Relaxed point defects in ScBiO4 (P2/c)

Each is one defect in a periodic cell, named by the atoms that it adds and removes. Nearby atoms may have rearranged, and its site needn't be the most stable one. Unless it was free, the lattice is the bulk crystal's, which may come from another functional.

Mg in place of one Sc atom (Bi16MgO64Sc15, charge +1), loosely relaxed in r2SCAN:
96
Lattice="9.8075 -5.8034 -0.0418 -9.8075 -5.8034 0.0418 0.1961 -5.8034 -10.6449" pbc="T T T"
O -0.987 -12.179 -10.262
O 3.995 -12.192 -10.283
O 3.781 -9.287 -10.265
O -0.949 -6.459 -10.294
O -1.087 -15.083 -10.243
O -5.869 -12.214 -10.179
O -1.178 -9.299 -10.217
O -6.637 -9.503 -9.763
Bi 0.167 -16.487 -9.426
Sc -2.255 -13.555 -9.292
Mg 2.624 -13.248 -9.326
Bi 0.148 -10.591 -9.302
Bi 5.099 -10.59 -9.349
Sc -2.306 -7.752 -9.317
Sc 2.623 -7.808 -9.325
Bi -4.729 -10.685 -9.181
O -7.735 -9.502 -8.802
O 1.251 -12.193 -8.367
O 6.233 -12.179 -8.389
O -3.474 -9.28 -8.365
O 1.467 -9.288 -8.386
O 6.425 -9.299 -8.433
O 1.307 -6.412 -8.43
O -3.613 -12.263 -8.314
O -1.112 -13.972 -7.589
O -1.036 -10.993 -7.571
O 3.923 -10.976 -7.616
O -1.202 -8.096 -7.573
O 3.708 -8.13 -7.573
O -6.112 -8.046 -7.564
O -0.907 -5.158 -7.629
O -5.867 -11.033 -7.451
Sc 2.575 -9.685 -6.655
Sc 7.498 -9.704 -6.69
Bi 0.159 -6.823 -6.671
Bi 0.102 -12.6 -6.644
Sc -7.125 -9.601 -6.596
Sc -2.335 -9.637 -6.617
Bi 5.027 -6.883 -6.611
Bi -4.786 -6.802 -6.636
O 1.445 -13.932 -5.806
O 6.375 -8.164 -5.768
O 1.26 -5.159 -5.788
O -3.646 -11.025 -5.697
O 1.216 -10.988 -5.707
O 6.141 -11.007 -5.719
O -3.475 -8.107 -5.708
O 1.458 -8.109 -5.735
O -1.035 -6.376 -4.97
O -1.062 -12.21 -4.914
O -6.12 -9.275 -4.884
O -1.247 -9.255 -4.898
O 3.664 -9.27 -4.912
O -5.961 -6.382 -4.886
O 3.882 -6.412 -4.896
O -1.228 -3.483 -4.914
Bi -4.794 -10.576 -3.973
Bi 0.037 -10.576 -3.99
Bi 4.954 -10.583 -3.984
Sc 7.429 -7.77 -4.024
Sc -7.292 -7.73 -3.981
Sc -2.378 -7.686 -3.982
Sc 2.536 -7.73 -3.983
Bi 0.097 -4.78 -4.021
O 1.17 -12.215 -3.109
O -3.51 -9.255 -3.066
O 1.362 -9.274 -3.079
O 6.279 -9.286 -3.091
O 1.204 -6.381 -3.079
O 6.113 -6.407 -3.092
O 1.386 -3.466 -3.093
O -3.722 -6.376 -2.994
O -1.11 -11.024 -2.266
O -1.282 -8.107 -2.255
O -1.091 -5.205 -2.287
O 3.835 -5.185 -2.298
O -6.215 -8.11 -2.23
O 3.605 -8.128 -2.198
O -6.018 -5.159 -2.175
O -1.325 -2.36 -2.236
Sc 2.367 -9.601 -1.368
Bi 4.949 -6.796 -1.362
Sc 2.476 -3.881 -1.351
Bi 0.024 -1.079 -1.394
Sc -2.422 -9.637 -1.347
Bi -4.916 -6.823 -1.293
Bi 0.03 -6.802 -1.329
Sc -2.447 -3.902 -1.315
O 1.109 -11.033 -0.512
O 6.162 -8.169 -0.416
O -3.555 -8.096 -0.391
O 1.356 -8.046 -0.399
O 1.128 -5.173 -0.389
O 6.087 -5.189 -0.434
O 1.343 -2.326 -0.433
O -3.851 -5.159 -0.333

Mg in place of one Sc atom (Bi16MgO64Sc15, charge +3), loosely relaxed in r2SCAN:
96
Lattice="9.8075 -5.8034 -0.0418 -9.8075 -5.8034 0.0418 0.1961 -5.8034 -10.6449" pbc="T T T"
O -1.134 -15.096 -10.264
O 4.076 -12.167 -10.284
O 3.748 -9.265 -10.255
O -0.989 -6.532 -10.311
O -5.876 -12.179 -10.215
O -0.958 -12.206 -10.216
O -1.18 -9.305 -10.241
O -6.064 -9.183 -9.887
Mg 2.322 -12.676 -9.79
Bi -0.027 -16.569 -9.405
Bi 5.121 -10.542 -9.39
Sc -2.258 -13.557 -9.29
Bi 0.1 -10.544 -9.251
Sc -2.345 -7.805 -9.308
Sc 2.611 -7.742 -9.316
Bi -4.639 -10.74 -9.21
O 2.974 -14.47 -8.783
O 6.223 -12.186 -8.415
O -3.408 -9.351 -8.37
O 6.433 -9.307 -8.417
O 1.42 -9.206 -8.372
O -3.597 -12.315 -8.286
O 1.277 -12.078 -8.285
O 1.32 -6.244 -8.339
O 3.891 -11.037 -7.676
O -1.06 -14.029 -7.617
O -5.915 -11.116 -7.563
O -5.961 -8.448 -7.585
O -1.205 -8.153 -7.576
O 3.698 -8.18 -7.588
O -1.031 -5.252 -7.595
O -1.065 -11.041 -7.547
Sc 2.537 -9.715 -6.667
Sc 7.493 -9.679 -6.659
Bi 0.109 -12.642 -6.63
Sc -2.356 -9.701 -6.603
Bi 0.097 -6.879 -6.623
Bi 4.991 -6.914 -6.616
Bi -4.737 -6.716 -6.648
Sc -7.171 -9.872 -6.455
O 1.526 -13.983 -5.905
O -3.535 -8.122 -5.753
O 6.373 -8.147 -5.765
O -3.701 -11.043 -5.705
O 1.219 -11.025 -5.68
O 6.132 -10.971 -5.709
O 1.43 -8.145 -5.719
O 1.185 -5.239 -5.707
O -5.979 -6.384 -4.951
O 3.785 -6.363 -4.954
O -1.049 -12.222 -4.903
O -6.13 -9.296 -4.888
O -1.268 -9.268 -4.894
O 3.649 -9.256 -4.929
O -1.092 -6.391 -4.934
O -1.21 -3.47 -4.909
Bi -4.821 -10.607 -3.965
Bi 0.044 -10.572 -3.983
Bi 4.923 -10.565 -3.976
Sc 7.431 -7.764 -4.02
Sc -7.308 -7.747 -4.012
Sc -2.429 -7.711 -3.997
Sc 2.504 -7.737 -3.965
Bi 0.038 -4.797 -3.966
O 1.197 -12.209 -3.09
O -3.549 -9.266 -3.084
O 6.264 -9.281 -3.101
O 6.1 -6.416 -3.104
O 1.372 -3.481 -3.101
O 1.366 -9.286 -3.043
O -3.76 -6.388 -3.033
O 1.162 -6.397 -3.029
O -1.337 -8.121 -2.273
O 3.822 -5.208 -2.285
O -1.083 -11.027 -2.241
O -6.238 -8.128 -2.247
O 3.572 -8.12 -2.184
O -6.027 -5.169 -2.175
O -1.107 -5.205 -2.225
O -1.311 -2.367 -2.249
Sc -2.46 -9.659 -1.383
Bi 4.964 -6.823 -1.367
Sc 2.462 -3.885 -1.351
Bi 0.037 -1.094 -1.402
Sc 2.381 -9.618 -1.326
Bi -4.919 -6.853 -1.314
Bi -0.044 -6.844 -1.327
Sc -2.474 -3.888 -1.328
O 1.118 -11.035 -0.362
O -3.582 -8.135 -0.381
O 1.263 -8.131 -0.373
O -3.792 -5.228 -0.36
O 6.111 -5.207 -0.446
O -3.629 -2.38 -0.39
O 1.319 -2.353 -0.41
O 1.213 -5.313 -0.264

Mg in place of one Sc atom (Bi16MgO64Sc15, charge +2, atomic moments summing to 0.9 μB), loosely relaxed in r2SCAN:
96
Lattice="9.8075 -5.8034 -0.0418 -9.8075 -5.8034 0.0418 0.1961 -5.8034 -10.6449" pbc="T T T"
O 4.043 -12.155 -10.293
O -0.95 -6.488 -10.283
O -1.138 -15.11 -10.224
O -5.841 -12.216 -10.214
O -0.936 -12.208 -10.226
O -1.168 -9.316 -10.203
O 3.77 -9.275 -10.247
O -6.006 -9.244 -10.171
Mg 2.452 -13.011 -9.685
Bi 0.09 -16.5 -9.374
Bi 5.121 -10.553 -9.375
Sc -2.262 -13.532 -9.302
Bi -4.702 -10.62 -9.295
Bi 0.171 -10.566 -9.286
Sc -2.298 -7.789 -9.31
Sc 2.626 -7.74 -9.319
O 2.605 -14.569 -8.42
O 6.236 -12.191 -8.391
O 1.319 -12.124 -8.354
O 1.488 -9.254 -8.385
O 6.411 -9.291 -8.4
O -3.594 -12.214 -8.346
O -3.497 -9.255 -8.33
O 1.306 -6.361 -8.347
O 1.303 -15.054 -8.173
O -1.151 -13.908 -7.568
O 3.921 -11.095 -7.621
O -5.866 -11.008 -7.551
O -0.987 -11.006 -7.561
O -1.213 -8.129 -7.563
O 3.73 -8.14 -7.583
O -0.973 -5.194 -7.572
Sc 2.576 -9.671 -6.657
Sc 7.544 -9.603 -6.668
Bi 5.043 -6.845 -6.659
Bi 0.18 -12.626 -6.647
Sc -2.314 -9.707 -6.642
Bi 0.1 -6.861 -6.63
Sc -7.239 -9.877 -6.484
Bi -4.594 -6.626 -6.539
O -8.214 -8.098 -5.776
O -3.643 -11.017 -5.692
O 1.272 -10.999 -5.702
O 6.212 -10.894 -5.651
O -3.484 -8.117 -5.716
O 1.442 -8.134 -5.731
O 6.38 -8.103 -5.749
O 1.219 -5.266 -5.659
O 3.827 -6.344 -4.976
O -0.997 -12.208 -4.922
O -1.249 -9.273 -4.904
O 3.686 -9.25 -4.922
O -6.079 -9.247 -4.942
O -5.91 -6.352 -4.917
O -1.068 -6.393 -4.914
O -1.171 -3.443 -4.901
Bi -4.807 -10.577 -3.975
Bi 0.085 -10.569 -3.995
Sc -7.252 -7.733 -3.97
Sc 2.524 -7.715 -3.989
Sc 7.466 -7.714 -4.018
Bi 4.962 -10.515 -3.923
Sc -2.367 -7.731 -3.946
Bi 0.051 -4.786 -3.944
O 1.225 -12.206 -3.076
O -3.513 -9.273 -3.06
O 1.4 -9.277 -3.077
O 6.315 -9.246 -3.08
O 6.121 -6.393 -3.095
O 1.423 -3.492 -3.106
O -3.727 -6.383 -3.037
O 1.182 -6.397 -3.036
O -1.057 -11.02 -2.253
O 3.836 -5.207 -2.296
O -6.185 -8.143 -2.227
O -1.302 -8.134 -2.242
O 3.616 -8.125 -2.241
O -6.015 -5.2 -2.194
O -1.095 -5.21 -2.22
O -1.272 -2.351 -2.243
Bi 4.969 -6.834 -1.374
Bi 0.06 -1.065 -1.373
Sc -2.42 -9.683 -1.34
Sc 2.44 -9.643 -1.317
Bi -4.875 -6.852 -1.304
Bi 0.002 -6.845 -1.322
Sc -2.428 -3.876 -1.308
Sc 2.486 -3.896 -1.343
O 1.169 -11.045 -0.366
O 1.285 -8.158 -0.415
O -3.559 -8.15 -0.383
O -3.751 -5.227 -0.38
O 6.11 -5.226 -0.424
O -3.585 -2.357 -0.386
O 1.338 -2.361 -0.415
O 1.214 -5.295 -0.323

Mg in place of one Sc atom (Bi40MgO160Sc39, charge -1), relaxed in r2SCAN:
240
Lattice="-14.8093 0 5.3852 -9.7095 -11.6068 -5.2806 9.7095 -11.6068 5.2806" pbc="T T T"
Sc -7.282 -13.545 -3.961
Bi -9.715 -10.562 -3.949
O -8.418 -15.097 -3.041
O -13.525 -12.207 -3.003
O -8.616 -12.212 -3.027
O -8.426 -9.27 -3.041
O -5.998 -16.809 -2.236
O -11.099 -13.921 -2.2
O -6.194 -13.929 -2.22
O -15.804 -11.002 -2.194
O -10.899 -11.003 -2.223
O -5.995 -11.008 -2.234
O -6.207 -8.113 -2.238
Bi -4.882 -18.43 -1.305
Sc -12.236 -15.468 -1.28
Sc -7.335 -15.47 -1.298
Sc -2.413 -15.478 -1.314
Bi -14.686 -12.621 -1.268
Bi -9.778 -12.62 -1.297
Bi -4.875 -12.627 -1.318
Sc -12.229 -9.664 -1.283
Sc -2.429 -9.663 -1.321
Sc -7.328 -9.634 -1.334
Bi -9.751 -6.824 -1.322
Bi -4.904 -6.84 -1.324
Sc -2.441 -3.871 -1.327
O -3.569 -19.726 -0.398
O -8.67 -16.811 -0.355
O -3.766 -16.806 -0.38
O -13.367 -13.918 -0.362
O -8.465 -13.921 -0.382
O -3.556 -13.923 -0.403
O -8.659 -11 -0.368
O -3.759 -11.006 -0.384
O -13.369 -8.119 -0.356
O -8.47 -8.121 -0.365
O -3.56 -8.117 -0.405
O -8.655 -5.196 -0.362
O -3.763 -5.218 -0.384
O -3.564 -2.316 -0.401
O -18.274 -13.921 -0.336
O -18.474 -11.003 -0.313
O -13.569 -11.002 -0.342
O -1.355 -20.899 0.42
O -10.954 -18.012 0.439
O -6.048 -18.01 0.427
O -1.141 -18.011 0.398
O -6.247 -15.098 0.442
O -1.335 -15.102 0.43
O -10.942 -12.21 0.441
O -6.036 -12.22 0.424
O -1.137 -12.208 0.401
O -6.245 -9.291 0.438
O -1.338 -9.286 0.42
O -10.928 -6.413 0.423
O -6.044 -6.408 0.431
O -1.137 -6.406 0.399
O -6.245 -3.479 0.443
O -1.346 -3.487 0.415
O -1.136 -0.592 0.411
O -16.053 -15.094 0.487
O -11.149 -15.098 0.463
O -20.757 -12.212 0.491
O -15.848 -12.207 0.467
O -16.048 -9.285 0.48
O -11.151 -9.295 0.462
Mg 2.428 -19.359 1.32
Sc -2.471 -19.344 1.338
Bi -0.001 -16.406 1.33
Sc -2.472 -13.55 1.338
Sc 2.428 -13.538 1.32
Bi -4.93 -10.588 1.345
Bi -0.025 -10.582 1.329
Sc -2.483 -7.74 1.333
Sc 2.428 -7.739 1.32
Bi -4.927 -4.783 1.341
Bi -0.026 -4.78 1.325
Sc -2.473 -1.935 1.339
Bi -4.931 -22.184 1.355
Sc -7.392 -19.343 1.37
Bi -14.736 -16.39 1.404
Bi -9.837 -16.398 1.382
Bi -4.929 -16.389 1.355
Sc -17.19 -13.542 1.405
Sc -12.28 -13.546 1.38
Sc -7.38 -13.549 1.36
Bi -19.658 -10.562 1.413
Bi -14.732 -10.578 1.39
Bi -9.822 -10.584 1.362
Sc -17.191 -7.737 1.407
Sc -12.271 -7.736 1.375
Sc -7.376 -7.746 1.363
Bi -9.826 -4.791 1.363
Sc -7.383 -1.939 1.365
O 1.124 -17.999 2.25
O 1.291 -15.074 2.24
O 1.292 -9.285 2.241
O -8.512 -20.901 2.282
O -3.615 -20.891 2.264
O -13.619 -18.015 2.314
O -8.735 -18.02 2.321
O -3.813 -18.009 2.281
O -18.318 -15.094 2.329
O -13.419 -15.085 2.302
O -8.515 -15.098 2.281
O -3.612 -15.093 2.263
O -18.528 -12.199 2.333
O -13.616 -12.201 2.319
O -8.712 -12.208 2.299
O -3.812 -12.208 2.279
O 1.092 -12.196 2.262
O -18.309 -9.292 2.324
O -13.412 -9.285 2.301
O -8.513 -9.292 2.288
O -3.612 -9.292 2.256
O -18.522 -6.405 2.346
O -13.615 -6.403 2.317
O -8.709 -6.405 2.305
O -3.81 -6.401 2.282
O 1.09 -6.402 2.258
O -13.416 -3.491 2.303
O -8.514 -3.491 2.282
O -3.611 -3.487 2.258
O 3.715 -10.995 3.045
O -11.192 -19.728 3.11
O -6.294 -19.726 3.1
O -1.397 -19.719 3.082
O -15.901 -16.825 3.129
O -11.009 -16.803 3.107
O -6.096 -16.81 3.086
O -1.182 -16.803 3.062
O 3.73 -16.774 3.07
O -16.1 -13.923 3.146
O -11.193 -13.914 3.119
O -6.295 -13.926 3.101
O -1.394 -13.916 3.086
O 3.508 -13.905 3.064
O -15.897 -11.001 3.123
O -10.989 -10.998 3.099
O -6.091 -11.005 3.084
O -1.191 -11 3.063
O -16.094 -8.12 3.142
O -11.194 -8.114 3.122
O -6.291 -8.118 3.107
O -1.393 -8.117 3.077
O 3.509 -8.116 3.063
O -15.897 -5.199 3.124
O -10.993 -5.204 3.1
O -6.089 -5.194 3.083
O -1.189 -5.198 3.06
O -11.198 -2.314 3.126
O -6.296 -2.311 3.106
Sc -7.435 -21.271 4.028
Bi -4.977 -18.433 4.012
Sc -12.331 -15.462 4.046
Sc -7.436 -15.474 4.025
Sc -2.518 -15.474 4
Sc 2.377 -15.462 3.979
Bi -9.879 -12.622 4.033
Bi -4.977 -12.632 4.012
Bi -0.075 -12.621 3.992
Bi 4.829 -12.621 3.975
Sc -12.328 -9.663 4.04
Sc -7.423 -9.664 4.027
Sc -2.531 -9.664 3.999
Sc 2.374 -9.663 3.985
Sc 7.284 -9.663 3.96
Bi -14.781 -6.823 4.049
Bi -9.876 -6.823 4.035
Bi -4.977 -6.818 4.013
Bi -0.078 -6.823 3.99
Sc -12.328 -3.864 4.043
Sc -7.428 -3.862 4.024
Bi -9.885 -1.013 4.041
Sc -12.335 -21.241 4.079
Bi -14.759 -18.447 4.069
Bi -9.913 -18.431 4.067
Bi -14.783 -12.621 4.05
O -8.556 -19.719 4.943
O -3.858 -16.81 4.939
O -8.559 -13.916 4.94
O -3.659 -13.926 4.924
O 1.24 -13.913 4.906
O -3.863 -11.005 4.941
O 1.035 -10.998 4.926
O 5.943 -11.001 4.902
O -8.56 -8.117 4.948
O -3.662 -8.118 4.919
O 1.241 -8.114 4.904
O -3.865 -5.194 4.943
O -13.668 -22.614 4.978
O -13.456 -19.719 4.983
O -13.684 -16.774 4.955
O -8.772 -16.803 4.964
O -13.462 -13.905 4.961
O -13.669 -10.995 4.98
O -8.763 -11 4.963
O -13.462 -8.115 4.963
O -13.666 -5.202 4.981
O -8.764 -5.198 4.965
O -13.469 -2.322 4.965
O -6.14 -18.009 5.744
O -1.439 -15.098 5.744
O -6.142 -12.209 5.746
O -1.242 -12.207 5.726
O 3.662 -12.201 5.707
O -1.441 -9.292 5.737
O 3.458 -9.285 5.724
O -6.144 -6.401 5.744
O -11.236 -20.876 5.785
O -11.077 -18 5.776
O -11.245 -15.075 5.785
O -6.342 -15.093 5.763
O -11.046 -12.196 5.763
O -11.246 -9.285 5.784
O -6.342 -9.292 5.77
O -11.044 -6.402 5.767
O -11.246 -3.49 5.785
Bi -9.953 -16.406 6.695
Bi -5.025 -16.39 6.67
Sc -7.482 -13.55 6.687
Sc -2.573 -13.549 6.665
Bi -9.929 -10.582 6.696
Bi -5.023 -10.588 6.68
Bi -0.132 -10.584 6.663
Sc -7.47 -7.74 6.692
Sc -2.578 -7.746 6.662
Bi -9.927 -4.78 6.7
O -8.62 -15.102 7.595
O -8.817 -12.208 7.624
O -3.918 -12.22 7.602
O 0.988 -12.209 7.584
O -8.616 -9.286 7.606
O -3.709 -9.291 7.587
O -8.818 -6.406 7.626
O -6.397 -13.923 8.429
O -6.195 -11.007 8.408
O -1.295 -11 8.393
O -6.393 -8.117 8.43
Bi -5.079 -12.627 9.343

Mg in place of one Sc atom (Bi40MgO160Sc39, atomic moments summing to 0.9 μB), relaxed in r2SCAN:
240
Lattice="-14.8093 0 5.3852 -9.7095 -11.6068 -5.2806 9.7095 -11.6068 5.2806" pbc="T T T"
Sc -7.282 -13.548 -3.96
Bi -9.726 -10.579 -3.953
O -8.417 -9.269 -3.06
O -8.418 -15.094 -3.04
O -13.522 -12.204 -3.001
O -8.613 -12.208 -3.023
O -5.996 -16.807 -2.238
O -11.099 -13.922 -2.202
O -6.195 -13.925 -2.22
O -15.804 -11 -2.195
O -10.897 -11.007 -2.224
O -5.994 -11.01 -2.238
O -6.203 -8.117 -2.241
Bi -4.883 -18.428 -1.307
Sc -12.235 -15.47 -1.278
Sc -7.334 -15.472 -1.298
Sc -2.416 -15.476 -1.314
Bi -14.687 -12.624 -1.268
Bi -9.78 -12.628 -1.293
Bi -4.874 -12.633 -1.309
Sc -12.227 -9.668 -1.284
Sc -7.321 -9.664 -1.322
Sc -2.426 -9.664 -1.314
Bi -9.755 -6.812 -1.326
Bi -4.89 -6.829 -1.316
Sc -2.439 -3.869 -1.327
O -3.565 -19.726 -0.399
O -8.667 -16.812 -0.353
O -3.763 -16.809 -0.379
O -13.367 -13.918 -0.361
O -8.464 -13.921 -0.38
O -3.555 -13.926 -0.399
O -8.664 -11 -0.369
O -3.76 -11.007 -0.383
O -13.364 -8.118 -0.365
O -8.452 -8.118 -0.393
O -3.561 -8.118 -0.399
O -8.655 -5.197 -0.358
O -3.76 -5.211 -0.375
O -3.563 -2.314 -0.401
O -18.274 -13.921 -0.334
O -18.476 -11.006 -0.312
O -13.569 -11 -0.341
O -1.338 -20.89 0.413
O -10.953 -18.015 0.444
O -6.047 -18.01 0.427
O -1.137 -18.011 0.398
O -6.245 -15.095 0.44
O -1.334 -15.101 0.428
O -10.946 -12.206 0.438
O -6.041 -12.212 0.422
O -1.139 -12.205 0.402
O -6.241 -9.292 0.435
O -1.339 -9.285 0.423
O -10.927 -6.412 0.42
O -6.041 -6.405 0.429
O -1.138 -6.405 0.4
O -6.246 -3.481 0.442
O -1.345 -3.487 0.415
O -1.139 -0.597 0.403
O -16.053 -15.092 0.483
O -11.149 -15.096 0.462
O -20.76 -12.207 0.487
O -15.851 -12.204 0.465
O -16.057 -9.286 0.489
O -11.139 -9.287 0.456
Sc -2.471 -19.337 1.335
Mg 2.427 -19.332 1.32
Bi -0.001 -16.397 1.329
Sc -2.469 -13.551 1.341
Sc 2.428 -13.54 1.32
Bi -4.927 -10.589 1.349
Bi -0.023 -10.582 1.332
Sc -2.479 -7.738 1.34
Sc 2.428 -7.737 1.32
Bi -0.026 -4.78 1.328
Sc -2.477 -1.939 1.339
Bi -4.932 -22.19 1.352
Sc -7.394 -19.338 1.371
Bi -14.736 -16.386 1.394
Bi -9.837 -16.394 1.378
Bi -4.928 -16.387 1.352
Sc -17.187 -13.545 1.406
Sc -12.282 -13.546 1.381
Sc -7.379 -13.549 1.362
Bi -19.646 -10.579 1.418
Bi -14.732 -10.583 1.393
Bi -9.825 -10.589 1.367
Sc -17.193 -7.731 1.409
Sc -12.27 -7.732 1.374
Sc -7.368 -7.741 1.363
Bi -9.827 -4.787 1.366
Bi -4.928 -4.779 1.35
Sc -7.382 -1.939 1.364
O 1.123 -17.998 2.25
O 1.292 -15.075 2.241
O 1.292 -9.284 2.243
O -8.525 -20.894 2.288
O -3.607 -20.892 2.256
O -13.624 -18.011 2.316
O -8.737 -18.019 2.324
O -3.812 -18.011 2.282
O -18.319 -15.094 2.329
O -13.419 -15.088 2.302
O -8.515 -15.097 2.281
O -3.612 -15.093 2.263
O -18.525 -12.204 2.342
O -13.618 -12.204 2.321
O -8.712 -12.208 2.299
O -3.811 -12.21 2.28
O 1.094 -12.198 2.264
O -18.326 -9.283 2.332
O -13.41 -9.284 2.294
O -8.509 -9.289 2.275
O -3.612 -9.29 2.26
O -18.527 -6.404 2.346
O -13.617 -6.404 2.317
O -8.711 -6.408 2.301
O -3.81 -6.401 2.284
O 1.09 -6.401 2.261
O -13.419 -3.488 2.305
O -8.515 -3.489 2.282
O -3.611 -3.485 2.261
O 3.716 -10.997 3.043
O -11.212 -19.725 3.137
O -6.299 -19.726 3.11
O -1.378 -19.731 3.074
O -15.904 -16.817 3.12
O -11.009 -16.804 3.102
O -6.096 -16.81 3.082
O -1.19 -16.804 3.056
O 3.727 -16.786 3.069
O -16.1 -13.922 3.146
O -11.196 -13.918 3.12
O -6.295 -13.925 3.103
O -1.392 -13.917 3.087
O 3.509 -13.91 3.064
O -15.9 -11 3.124
O -10.993 -11 3.099
O -6.092 -11.005 3.082
O -1.189 -11 3.065
O -16.098 -8.119 3.143
O -11.194 -8.116 3.119
O -6.289 -8.119 3.103
O -1.394 -8.117 3.084
O 3.509 -8.116 3.064
O -15.901 -5.203 3.123
O -10.996 -5.205 3.098
O -6.093 -5.198 3.083
O -1.19 -5.199 3.062
O -11.199 -2.315 3.125
O -6.296 -2.311 3.105
Sc -7.437 -21.275 4.029
Bi -4.977 -18.428 4.012
Sc -12.332 -15.464 4.047
Sc -7.435 -15.473 4.024
Sc -2.52 -15.473 4.001
Sc 2.377 -15.464 3.978
Bi -9.88 -12.623 4.032
Bi -4.977 -12.63 4.013
Bi -0.074 -12.623 3.994
Bi 4.83 -12.622 3.971
Sc -12.33 -9.664 4.04
Sc -7.426 -9.666 4.023
Sc -2.529 -9.666 4.003
Sc 2.375 -9.664 3.985
Bi -9.878 -6.82 4.033
Bi -4.977 -6.816 4.013
Bi -0.076 -6.821 3.993
Sc -12.33 -3.865 4.042
Sc -7.429 -3.863 4.023
Bi -9.885 -1.021 4.038
Sc -12.344 -21.269 4.066
Bi -14.774 -18.436 4.061
Bi -9.909 -18.418 4.07
Bi -14.784 -12.622 4.054
Bi -14.781 -6.821 4.052
O -3.859 -16.81 4.943
O -8.562 -13.917 4.938
O -3.66 -13.925 4.923
O 1.242 -13.917 4.905
O -3.862 -11.005 4.943
O 1.038 -11 4.927
O 5.946 -11 4.902
O -8.561 -8.116 4.941
O -3.665 -8.119 4.923
O 1.24 -8.116 4.907
O -3.862 -5.198 4.943
O -13.67 -22.616 4.983
O -13.461 -19.722 4.984
O -8.577 -19.73 4.951
O -13.681 -16.786 4.957
O -8.765 -16.804 4.969
O -13.464 -13.91 4.962
O -13.67 -10.997 4.982
O -8.765 -11 4.961
O -13.464 -8.116 4.962
O -13.667 -5.2 4.983
O -8.764 -5.199 4.964
O -13.468 -2.317 4.964
O -6.142 -18.011 5.743
O -1.44 -15.097 5.744
O -6.144 -12.21 5.745
O -1.242 -12.207 5.726
O 3.663 -12.203 5.704
O 3.456 -9.284 5.732
O -6.144 -6.401 5.742
O -11.246 -20.875 5.804
O -11.078 -17.999 5.776
O -11.247 -15.076 5.784
O -6.343 -15.094 5.762
O -11.048 -12.198 5.762
O -11.247 -9.284 5.783
O -6.343 -9.29 5.765
O -1.446 -9.289 5.751
O -11.045 -6.401 5.764
O -11.246 -3.487 5.784
Bi -9.954 -16.397 6.696
Bi -5.026 -16.386 6.673
Sc -7.485 -13.551 6.684
Sc -2.575 -13.548 6.664
Bi -9.931 -10.581 6.693
Bi -5.027 -10.589 6.676
Bi -0.13 -10.589 6.659
Sc -7.475 -7.738 6.686
Sc -2.586 -7.74 6.663
Bi -9.928 -4.78 6.697
O -8.621 -15.101 7.597
O -8.815 -12.204 7.623
O -3.914 -12.212 7.604
O 0.991 -12.206 7.587
O -8.615 -9.285 7.602
O -3.714 -9.291 7.59
O -8.817 -6.405 7.626
O -6.399 -13.926 8.424
O -6.194 -11.007 8.408
O -1.29 -11 8.395
O -6.393 -8.119 8.425
Bi -5.08 -12.633 9.334
Sc -7.529 -9.664 9.34
